Tetragonal TaVNi12In2 from first principles

This crystal was built from VNi6In (P4/mmm; itself a constructed crystal) by replacing 50% of the V by Nb in an ordered pattern, then replacing Nb by Ta.

The geometry is from r2SCAN (VASP, 500 eV cutoff) under symmetry constraints. Values from PBEsol (VASP) and the machine-learned potential PET-OMat-S follow a separate relaxation.

Computing times, on virtual CPUs of a shared Intel Xeon server
Method | k-points | One run
r2SCAN (VASP) | 6×6×6 | not given
r2SCAN (GPAW) | 6×6×6 | 42 min on 8 CPUs
PBEsol (VASP) | 6×6×6 | not given
MS-PBEl (VASP) | 6×6×6 | not given
PET-OMat-S | n/a | under 1 s on 1 CPU
PBEsol+DMFT (w2dynamics) | 8×8×8 | not given
One run is the wall time to compute the 16-atom cell from scratch, at fixed geometry with those k-points, plus any analysis of its bands, orbitals and charges, which differs between methods. DMFT's k-points and times are for primitive cells, which can have fewer atoms, and one run covers its bands and all the iterations of its loop.

The properties listed below are for a state with no moment on Ni. The density of states is a broadened average over interpolated bands, and can be 20% or more from the value at the Fermi level itself.

Formation energy (eV/atom): r2SCAN gives −0.201, PBEsol gives −0.245, PET-OMat-S gives −0.208
Volume per atom (Å³): r2SCAN gives 12.03, PBEsol gives 11.88, PET-OMat-S gives 12.34
Bulk modulus (GPa): PET-OMat-S gives 180
Density of states within 0.4 eV of E_F (states/eV per atom): r2SCAN gives 0.54, PBEsol gives 0.57

It has no band gap in r2SCAN, and the states at the Fermi level are mainly Ni d. Dynamical mean-field theory (PBEsol+DMFT in w2dynamics; U = 8.5 eV and J = 0.93 eV on Ni d; U = 4.9 eV and J = 0.64 eV on V d) describes the paramagnet at 600 K. Such results depend on U and J. The paramagnet is a Fermi liquid. It has a mass enhancement of 1.3 and no large unscreened d moment.

At 0 K, PET-OMat-S finds no imaginary vibration in a supercell of 64 atoms.

The crystal is tetragonal (I4/mmm). Its primitive cell in POSCAR format:
TaVNi12In2
1.0
-3.6435 3.6435 0
-3.6435 -3.6435 0
3.6435 0 7.2472
Ta V Ni In
1 1 12 2
Direct
0 0 0
0.5 0.5 0
0 0.5 0
0.5 0 0
0.25 0.75 0.5
0.75 0.25 0.5
0.3739 0.8617 0.2356
0.8617 0.3739 0.2356
0.6261 0.1383 0.7644
0.1383 0.6261 0.7644
0.8617 0.8617 0.2356
0.3739 0.3739 0.2356
0.1383 0.1383 0.7644
0.6261 0.6261 0.7644
0.2464 0.2464 0.4927
0.7536 0.7536 0.5073